Relaxed structures from a DFT study of CH2CHCCH adsorbed on Ru(10-11)

They can include metastable forms and reference structures, such as a clean host or a free molecule. Learned potentials proposed many of the starting structures, and made any amorphous part.

A slab (C4H4Ru56), relaxed in rev-vdW-DF2 with the first 28 atoms held:
64
Lattice="9.7555 0 0 -4.8777 9.4871 0 0 0 22.5" pbc="T T F"
Ru 3.493 0 6
Ru 8.371 1.355 6
Ru 3.493 2.711 6
Ru -1.385 4.066 6
Ru 3.493 5.421 6
Ru -1.385 6.777 6
Ru 3.493 8.132 6
Ru 0.866 0 6.343
Ru 5.743 1.355 6.343
Ru 0.866 2.711 6.343
Ru 5.744 4.066 6.343
Ru 0.866 5.421 6.343
Ru 5.744 6.777 6.343
Ru 0.866 8.132 6.343
Ru 7.241 0 8.058
Ru 2.363 1.355 8.058
Ru 7.241 2.711 8.058
Ru 2.363 4.066 8.058
Ru -2.515 5.421 8.058
Ru 2.363 6.777 8.058
Ru -2.515 8.132 8.058
Ru 4.614 0 8.401
Ru -0.264 1.355 8.401
Ru 4.614 2.711 8.401
Ru -0.264 4.066 8.401
Ru 4.614 5.421 8.401
Ru -0.264 6.777 8.401
Ru 4.614 8.132 8.401
Ru 1.235 2.711 10.142
Ru 6.108 4.083 10.14
Ru 6.11 6.772 10.14
Ru 1.236 8.147 10.118
Ru 1.217 0.002 10.151
Ru 6.093 1.367 10.152
Ru 1.23 5.438 10.18
Ru 8.349 0.018 10.486
Ru 3.472 1.354 10.488
Ru -1.385 2.736 10.496
Ru 3.46 4.071 10.468
Ru -1.386 5.425 10.505
Ru 3.467 6.798 10.454
Ru -1.396 8.122 10.495
Ru 0.128 1.343 12.143
Ru 5.028 2.728 12.131
Ru 4.987 5.43 12.116
Ru 4.99 8.129 12.134
Ru 5.003 0.015 12.153
Ru 0.166 4.059 12.206
Ru 0.133 6.749 12.23
Ru 7.217 1.347 12.426
Ru 2.382 2.657 12.427
Ru 2.319 8.146 12.408
Ru -2.538 9.484 12.425
Ru 7.208 4.014 12.492
Ru 2.473 5.4 12.526
Ru -2.56 6.862 12.496
C -0.491 5.436 13.739
C -1.91 5.458 13.858
C 0.47 4.606 14.388
C 1.871 5.027 14.522
H -2.416 5.43 14.838
H 2.007 6.045 14.931
H 0.099 3.78 15.014
H 2.514 4.303 15.042

A slab (C4H4Ru56), relaxed in rev-vdW-DF2 with the first 28 atoms held:
64
Lattice="9.7555 0 0 -4.8777 9.4871 0 0 0 22.5" pbc="T T F"
Ru 3.493 0 6
Ru 8.371 1.355 6
Ru 3.493 2.711 6
Ru -1.385 4.066 6
Ru 3.493 5.421 6
Ru -1.385 6.777 6
Ru 3.493 8.132 6
Ru 0.866 0 6.343
Ru 5.743 1.355 6.343
Ru 0.866 2.711 6.343
Ru 5.744 4.066 6.343
Ru 0.866 5.421 6.343
Ru 5.744 6.777 6.343
Ru 0.866 8.132 6.343
Ru 7.241 0 8.058
Ru 2.363 1.355 8.058
Ru 7.241 2.711 8.058
Ru 2.363 4.066 8.058
Ru -2.515 5.421 8.058
Ru 2.363 6.777 8.058
Ru -2.515 8.132 8.058
Ru 4.614 0 8.401
Ru -0.264 1.355 8.401
Ru 4.614 2.711 8.401
Ru -0.264 4.066 8.401
Ru 4.614 5.421 8.401
Ru -0.264 6.777 8.401
Ru 4.614 8.132 8.401
Ru 1.257 2.699 10.122
Ru 6.083 6.778 10.142
Ru 1.214 8.136 10.148
Ru 1.213 0.005 10.153
Ru 6.085 1.362 10.158
Ru 6.117 4.078 10.156
Ru 1.238 5.434 10.157
Ru 3.474 1.356 10.511
Ru 8.346 2.706 10.467
Ru 3.482 4.059 10.475
Ru -1.412 5.438 10.462
Ru 3.459 6.781 10.487
Ru -1.416 8.131 10.501
Ru 3.462 9.486 10.495
Ru 0.105 4.052 12.049
Ru 0.132 1.361 12.124
Ru 5.051 2.734 12.146
Ru 5 5.421 12.137
Ru 5.001 8.136 12.146
Ru 5.01 0.021 12.155
Ru 0.106 6.795 12.183
Ru 2.335 0.004 12.429
Ru 7.226 1.364 12.43
Ru 2.342 8.171 12.423
Ru 2.369 2.695 12.472
Ru 7.255 4.095 12.516
Ru -2.546 6.812 12.489
Ru 2.399 5.44 12.558
C -0.035 5.169 13.706
C -1.342 5.713 13.81
H 1.789 3.15 14.357
C 2.213 4.207 14.36
C 1.215 5.257 14.439
H -1.715 6.046 14.801
H 3.079 4.285 15.021
H 1.357 6.067 15.166

A slab (C4H4Ru56), relaxed in rev-vdW-DF2 with the first 28 atoms held:
64
Lattice="9.7555 0 0 -4.8777 9.4871 0 0 0 22.5" pbc="T T F"
Ru 3.493 0 6
Ru 8.371 1.355 6
Ru 3.493 2.711 6
Ru -1.385 4.066 6
Ru 3.493 5.421 6
Ru -1.385 6.777 6
Ru 3.493 8.132 6
Ru 0.866 0 6.343
Ru 5.743 1.355 6.343
Ru 0.866 2.711 6.343
Ru 5.744 4.066 6.343
Ru 0.866 5.421 6.343
Ru 5.744 6.777 6.343
Ru 0.866 8.132 6.343
Ru 7.241 0 8.058
Ru 2.363 1.355 8.058
Ru 7.241 2.711 8.058
Ru 2.363 4.066 8.058
Ru -2.515 5.421 8.058
Ru 2.363 6.777 8.058
Ru -2.515 8.132 8.058
Ru 4.614 0 8.401
Ru -0.264 1.355 8.401
Ru 4.614 2.711 8.401
Ru -0.264 4.066 8.401
Ru 4.614 5.421 8.401
Ru -0.264 6.777 8.401
Ru 4.614 8.132 8.401
Ru 1.228 0.017 10.14
Ru 1.224 2.708 10.143
Ru 6.11 4.09 10.15
Ru 1.233 8.137 10.123
Ru 6.106 1.344 10.169
Ru 1.215 5.426 10.152
Ru 6.099 6.784 10.157
Ru 3.472 9.467 10.45
Ru 3.484 1.353 10.499
Ru 8.338 2.722 10.477
Ru 3.488 4.055 10.49
Ru -1.408 5.43 10.491
Ru 3.472 6.776 10.49
Ru -1.401 8.152 10.499
Ru 0.119 1.352 12.104
Ru 0.158 4.064 12.131
Ru 5.009 5.45 12.139
Ru 0.14 6.78 12.146
Ru 5.007 8.139 12.133
Ru 4.997 2.755 12.155
Ru 5.014 0.052 12.256
Ru 2.345 5.434 12.425
Ru -2.531 6.781 12.432
Ru 2.329 8.15 12.412
Ru 7.314 1.385 12.47
Ru 2.324 2.758 12.499
Ru 7.274 4.075 12.478
Ru -2.55 9.411 12.5
C 4.428 1.419 13.748
C 3.007 1.292 13.87
C 6.692 2.487 14.237
C 5.234 2.448 14.332
H 7.243 1.534 14.531
H 7.177 3.319 14.783
H 2.504 1.304 14.852
H 4.735 3.202 14.954

A slab (C4H4Ru56), relaxed in rev-vdW-DF2 with the first 28 atoms held:
64
Lattice="9.7555 0 0 -4.8777 9.4871 0 0 0 22.5" pbc="T T F"
Ru 3.493 0 6
Ru 8.371 1.355 6
Ru 3.493 2.711 6
Ru -1.385 4.066 6
Ru 3.493 5.421 6
Ru -1.385 6.777 6
Ru 3.493 8.132 6
Ru 0.866 0 6.343
Ru 5.743 1.355 6.343
Ru 0.866 2.711 6.343
Ru 5.744 4.066 6.343
Ru 0.866 5.421 6.343
Ru 5.744 6.777 6.343
Ru 0.866 8.132 6.343
Ru 7.241 0 8.058
Ru 2.363 1.355 8.058
Ru 7.241 2.711 8.058
Ru 2.363 4.066 8.058
Ru -2.515 5.421 8.058
Ru 2.363 6.777 8.058
Ru -2.515 8.132 8.058
Ru 4.614 0 8.401
Ru -0.264 1.355 8.401
Ru 4.614 2.711 8.401
Ru -0.264 4.066 8.401
Ru 4.614 5.421 8.401
Ru -0.264 6.777 8.401
Ru 4.614 8.132 8.401
Ru 1.224 2.709 10.14
Ru 6.098 4.073 10.142
Ru 6.115 6.783 10.137
Ru 1.237 8.133 10.146
Ru 1.217 0.002 10.153
Ru 6.088 1.363 10.154
Ru 1.236 5.43 10.164
Ru 3.497 6.803 10.445
Ru 8.348 0.016 10.492
Ru 3.47 1.361 10.495
Ru -1.399 2.736 10.501
Ru 3.46 4.069 10.479
Ru -1.401 5.432 10.501
Ru -1.404 8.139 10.472
Ru 5.016 0.011 12.14
Ru 0.125 1.337 12.147
Ru 5.001 2.72 12.141
Ru 4.965 5.437 12.128
Ru 5.013 8.128 12.142
Ru 0.137 4.049 12.213
Ru 0.134 6.799 12.187
Ru 7.215 1.361 12.425
Ru 2.365 2.655 12.427
Ru 7.198 4.049 12.448
Ru 2.374 8.16 12.428
Ru -2.54 9.485 12.425
Ru 2.424 5.397 12.496
Ru -2.555 6.794 12.515
C 0.106 5.5 13.779
C 1.219 4.69 13.994
C -2.344 5.553 14.265
C -1.032 6.171 14.336
H 7.434 4.407 14.36
H 1.446 4.153 14.922
H 6.648 5.918 14.961
H -0.865 6.989 15.044

A slab (C4H4Ru56), relaxed in rev-vdW-DF2 with the first 28 atoms held:
64
Lattice="9.7555 0 0 -4.8777 9.4871 0 0 0 22.5" pbc="T T F"
Ru 3.493 0 6
Ru 8.371 1.355 6
Ru 3.493 2.711 6
Ru -1.385 4.066 6
Ru 3.493 5.421 6
Ru -1.385 6.777 6
Ru 3.493 8.132 6
Ru 0.866 0 6.343
Ru 5.743 1.355 6.343
Ru 0.866 2.711 6.343
Ru 5.744 4.066 6.343
Ru 0.866 5.421 6.343
Ru 5.744 6.777 6.343
Ru 0.866 8.132 6.343
Ru 7.241 0 8.058
Ru 2.363 1.355 8.058
Ru 7.241 2.711 8.058
Ru 2.363 4.066 8.058
Ru -2.515 5.421 8.058
Ru 2.363 6.777 8.058
Ru -2.515 8.132 8.058
Ru 4.614 0 8.401
Ru -0.264 1.355 8.401
Ru 4.614 2.711 8.401
Ru -0.264 4.066 8.401
Ru 4.614 5.421 8.401
Ru -0.264 6.777 8.401
Ru 4.614 8.132 8.401
Ru 6.1 1.359 10.143
Ru 1.225 2.724 10.14
Ru 6.117 6.79 10.147
Ru 1.234 8.136 10.136
Ru 1.235 0.002 10.162
Ru 6.087 4.07 10.154
Ru 1.219 5.432 10.152
Ru -1.378 8.114 10.444
Ru 3.458 1.363 10.478
Ru 8.358 2.694 10.501
Ru 3.47 4.07 10.498
Ru -1.405 5.415 10.493
Ru 3.473 6.782 10.474
Ru 3.475 9.485 10.506
Ru 5.003 2.712 12.142
Ru 0.122 4.096 12.147
Ru 5.019 5.426 12.137
Ru 0.138 6.791 12.14
Ru 0.085 9.484 12.128
Ru 0.137 1.387 12.214
Ru 5.011 8.119 12.191
Ru 7.201 1.383 12.448
Ru 2.365 2.775 12.429
Ru 7.215 4.071 12.425
Ru 2.34 5.428 12.425
Ru -2.502 6.766 12.427
Ru 2.422 0.032 12.494
Ru 2.321 8.126 12.518
C -4.771 9.426 13.779
C 1.224 0.743 13.994
C 3.848 8.754 14.337
C 2.535 9.37 14.262
H 7.438 1.03 14.36
H 1.455 1.279 14.922
H 4.016 7.94 15.05
H 1.772 9.007 14.962
